Relaxed structures: Pm-3m TiTc(110) on Pbca PdSe2(001)

8 cells of TiTc(110) on 3 of PdSe2(001), with [001] along [010]; the film is strained by −0.8% and −4.5% in the plane and +2.8% along its normal. The learned potential PET-MAD placed the film on the substrate, for up to three pairs of terminations. DFT then relaxed up to 6 Å on each side of the interface, with the rest of the substrate held and the rest of the film rigid, and the same atoms of each slab alone.

The interface (36 Pd, 72 Se, 48 Tc and 48 Ti atoms), relaxed in r2SCAN+rVV10:
204
Lattice="0 5.9009 0 -17.3303 0 0 0 0 48" pbc="T T F"
Se -13.802 2.279 6.717
Se -8.025 2.279 6.717
Se -2.249 2.279 6.717
Se -12.186 5.23 6.718
Se -6.409 5.23 6.718
Se -0.633 5.23 6.718
Pd -14.415 0.036 7.502
Pd -8.638 0.036 7.502
Pd -2.861 0.036 7.502
Pd -11.576 2.988 7.507
Pd -5.799 2.988 7.507
Pd -0.022 2.988 7.507
Se -16.687 0.716 8.161
Se -10.91 0.716 8.161
Se -5.134 0.716 8.161
Se -15.078 3.667 8.162
Se -9.301 3.667 8.162
Se -3.524 3.667 8.162
Se -13.8 0.692 10.528
Se -8.023 0.692 10.528
Se -2.246 0.692 10.528
Se -12.196 3.641 10.529
Se -6.419 3.641 10.529
Se -0.642 3.641 10.529
Pd -11.553 0 11.233
Pd -5.777 0 11.233
Pd 0 0 11.233
Pd -14.442 2.95 11.233
Pd -8.665 2.95 11.233
Pd -2.888 2.95 11.233
Se -16.684 2.25 11.955
Se -10.907 2.25 11.955
Se -5.131 2.25 11.955
Se -15.088 5.2 11.955
Se -9.311 5.2 11.955
Se -3.534 5.2 11.955
Se -13.796 2.25 14.384
Se -8.019 2.25 14.384
Se -2.242 2.25 14.384
Se -12.2 5.2 14.384
Se -6.423 5.2 14.384
Se -0.646 5.2 14.384
Pd -14.442 0 15.105
Pd -8.665 0 15.105
Pd -2.888 0 15.105
Pd -11.553 2.95 15.105
Pd -5.777 2.95 15.105
Pd 0 2.95 15.105
Se -16.684 0.701 15.827
Se -10.907 0.701 15.827
Se -5.131 0.701 15.827
Se -15.088 3.651 15.827
Se -9.311 3.651 15.827
Se -3.534 3.651 15.827
Se -13.796 0.701 18.256
Se -8.019 0.701 18.256
Se -2.242 0.701 18.256
Se -12.2 3.651 18.256
Se -6.423 3.651 18.256
Se -0.646 3.651 18.256
Pd -11.553 0 18.978
Pd -5.777 0 18.978
Pd 0 0 18.978
Pd -14.442 2.95 18.978
Pd -8.665 2.95 18.978
Pd -2.888 2.95 18.978
Se -16.684 2.25 19.7
Se -10.907 2.25 19.7
Se -5.131 2.25 19.7
Se -15.088 5.2 19.7
Se -9.311 5.2 19.7
Se -3.534 5.2 19.7
Se -13.796 2.25 22.129
Se -8.019 2.25 22.129
Se -2.242 2.25 22.129
Se -12.2 5.2 22.129
Se -6.423 5.2 22.129
Se -0.646 5.2 22.129
Pd -14.442 0 22.85
Pd -8.665 0 22.85
Pd -2.888 0 22.85
Pd -11.553 2.95 22.85
Pd -5.777 2.95 22.85
Pd 0 2.95 22.85
Se -3.522 3.658 23.538
Se -16.678 0.696 23.589
Se -10.93 0.7 23.59
Se -5.114 0.678 23.568
Se -9.326 3.629 23.589
Se -15.085 3.651 23.597
Se -6.074 3.358 25.428
Se -7.926 0.389 25.477
Se -2.465 0.76 25.76
Se -1.477 2.88 25.984
Pd -7.955 2.502 26.593
Pd -6.027 5.384 26.708
Pd -3.296 2.303 27.581
Pd -2.096 5.844 28.216
Se -13.292 1.305 28.325
Se -5.461 1.383 28.344
Pd -15.194 2.897 28.291
Se -12.893 4.244 28.312
Se -17.221 4.355 28.34
Se -4.204 4.466 28.268
Pd -10.938 5.72 28.295
Se -17.28 1.358 28.357
Se -9.294 1.591 28.419
Se -8.065 4.387 28.383
Tc -4.431 2.89 30.22
Tc -8.768 5.854 30.25
Tc -4.415 0.032 30.269
Tc -13.077 2.819 30.285
Tc -0.082 2.866 30.267
Tc -13.098 5.763 30.275
Tc -0.061 5.811 30.316
Ti -15.26 1.336 30.441
Ti -2.244 1.449 30.381
Tc -8.763 2.945 30.371
Ti -2.236 4.337 30.381
Ti -6.516 4.432 30.408
Ti -10.985 1.4 30.468
Ti -6.686 1.472 30.507
Ti -10.896 4.295 30.465
Ti -15.234 4.357 30.462
Tc -15.252 2.857 32.544
Tc -2.255 2.883 32.536
Tc -2.241 5.835 32.514
Ti -4.413 1.431 32.615
Ti -0.094 1.395 32.645
Tc -10.925 2.873 32.582
Tc -6.578 2.922 32.563
Ti -0.092 4.345 32.645
Ti -4.39 4.38 32.584
Tc -15.246 5.808 32.575
Tc -10.931 5.819 32.55
Tc -6.581 5.864 32.56
Ti -13.097 1.375 32.663
Ti -8.774 1.422 32.66
Ti -13.085 4.326 32.659
Ti -8.738 4.382 32.653
Ti -15.257 1.393 34.833
Ti -10.919 1.406 34.842
Ti -6.573 1.416 34.83
Ti -2.26 1.408 34.82
Tc -13.091 2.869 34.837
Tc -8.745 2.888 34.838
Tc -4.414 2.893 34.817
Tc -0.089 2.876 34.825
Ti -15.257 4.345 34.832
Ti -10.915 4.356 34.838
Ti -6.572 4.369 34.829
Ti -2.259 4.36 34.819
Tc -13.081 5.822 34.838
Tc -8.751 5.839 34.829
Tc -4.413 5.838 34.817
Tc -0.095 5.824 34.831
Ti -13.084 1.405 37.056
Ti -8.751 1.405 37.056
Ti -4.419 1.405 37.056
Ti -0.086 1.405 37.056
Tc -15.249 2.88 37.067
Tc -10.917 2.88 37.067
Tc -6.584 2.88 37.067
Tc -2.252 2.88 37.067
Ti -13.084 4.356 37.056
Ti -8.751 4.356 37.056
Ti -4.419 4.356 37.056
Ti -0.086 4.356 37.056
Tc -15.249 5.831 37.067
Tc -10.917 5.831 37.067
Tc -6.584 5.831 37.067
Tc -2.252 5.831 37.067
Ti -15.251 1.404 39.258
Ti -10.918 1.404 39.258
Ti -6.585 1.404 39.258
Ti -2.253 1.404 39.258
Tc -13.084 2.879 39.293
Tc -8.752 2.879 39.293
Tc -4.419 2.879 39.293
Tc -0.086 2.879 39.293
Ti -15.251 4.355 39.258
Ti -10.918 4.355 39.258
Ti -6.585 4.355 39.258
Ti -2.253 4.355 39.258
Tc -13.084 5.829 39.293
Tc -8.752 5.829 39.293
Tc -4.419 5.829 39.293
Tc -0.086 5.829 39.293
Ti -13.084 1.4 41.432
Ti -8.751 1.4 41.432
Ti -4.418 1.4 41.432
Ti -0.086 1.4 41.432
Ti -13.084 4.35 41.432
Ti -8.751 4.35 41.432
Ti -4.418 4.35 41.432
Ti -0.086 4.35 41.432
Tc -15.252 2.877 41.479
Tc -10.92 2.877 41.479
Tc -6.587 2.877 41.479
Tc -2.255 2.877 41.479
Tc -15.252 5.828 41.479
Tc -10.92 5.828 41.479
Tc -6.587 5.828 41.479
Tc -2.255 5.828 41.479

The strained slab of Pm-3m TiTc(110) alone (48 Tc and 48 Ti atoms), relaxed in r2SCAN+rVV10:
96
Lattice="0 5.9009 0 -17.3303 0 0 0 0 25.6" pbc="T T F"
Tc -13.078 2.881 7.223
Tc -8.745 2.879 7.223
Tc -4.412 2.881 7.223
Tc -0.08 2.879 7.223
Tc -13.078 5.829 7.223
Tc -8.745 5.831 7.223
Tc -4.412 5.83 7.223
Tc -0.08 5.832 7.223
Ti -15.239 1.404 7.31
Ti -10.913 1.404 7.31
Ti -6.576 1.405 7.31
Ti -2.25 1.405 7.31
Ti -15.248 4.355 7.31
Ti -10.908 4.354 7.31
Ti -6.58 4.355 7.31
Ti -2.241 4.355 7.309
Tc -15.243 2.88 9.43
Tc -10.911 2.88 9.43
Tc -6.578 2.881 9.43
Tc -2.246 2.881 9.43
Tc -15.243 5.831 9.43
Tc -10.911 5.831 9.43
Tc -6.578 5.831 9.43
Tc -2.246 5.831 9.43
Ti -13.077 1.405 9.472
Ti -8.745 1.405 9.471
Ti -4.412 1.405 9.472
Ti -0.08 1.405 9.471
Ti -13.077 4.356 9.471
Ti -8.745 4.356 9.472
Ti -4.412 4.356 9.471
Ti -0.08 4.356 9.472
Ti -15.243 1.406 11.7
Ti -10.911 1.405 11.7
Ti -6.578 1.406 11.7
Ti -2.246 1.406 11.7
Tc -13.077 2.881 11.68
Tc -8.744 2.881 11.68
Tc -4.412 2.881 11.68
Tc -0.079 2.881 11.68
Ti -15.243 4.356 11.7
Ti -10.911 4.356 11.7
Ti -6.578 4.356 11.7
Ti -2.246 4.356 11.7
Tc -13.077 5.831 11.68
Tc -8.744 5.831 11.68
Tc -4.412 5.831 11.68
Tc -0.079 5.831 11.68
Ti -13.077 1.406 13.908
Ti -8.745 1.406 13.908
Ti -4.412 1.406 13.908
Ti -0.079 1.406 13.908
Tc -15.243 2.881 13.919
Tc -10.91 2.881 13.919
Tc -6.578 2.881 13.919
Tc -2.245 2.881 13.919
Ti -13.077 4.356 13.908
Ti -8.745 4.356 13.908
Ti -4.412 4.356 13.908
Ti -0.079 4.356 13.908
Tc -15.243 5.831 13.919
Tc -10.91 5.831 13.919
Tc -6.578 5.831 13.919
Tc -2.245 5.831 13.919
Ti -15.244 1.405 16.11
Ti -10.912 1.405 16.11
Ti -6.579 1.405 16.11
Ti -2.246 1.405 16.11
Tc -13.078 2.879 16.145
Tc -8.745 2.879 16.145
Tc -4.412 2.879 16.145
Tc -0.08 2.879 16.145
Ti -15.244 4.355 16.11
Ti -10.912 4.355 16.11
Ti -6.579 4.355 16.11
Ti -2.246 4.355 16.11
Tc -13.078 5.83 16.145
Tc -8.745 5.83 16.145
Tc -4.412 5.83 16.145
Tc -0.08 5.83 16.145
Ti -13.077 1.4 18.284
Ti -8.744 1.4 18.284
Ti -4.412 1.4 18.284
Ti -0.079 1.4 18.284
Tc -15.246 2.878 18.331
Tc -10.913 2.878 18.331
Tc -6.581 2.878 18.331
Tc -2.248 2.878 18.331
Ti -13.077 4.351 18.284
Ti -8.744 4.351 18.284
Ti -4.412 4.351 18.284
Ti -0.079 4.351 18.284
Tc -15.246 5.828 18.331
Tc -10.913 5.828 18.331
Tc -6.581 5.828 18.331
Tc -2.248 5.828 18.331
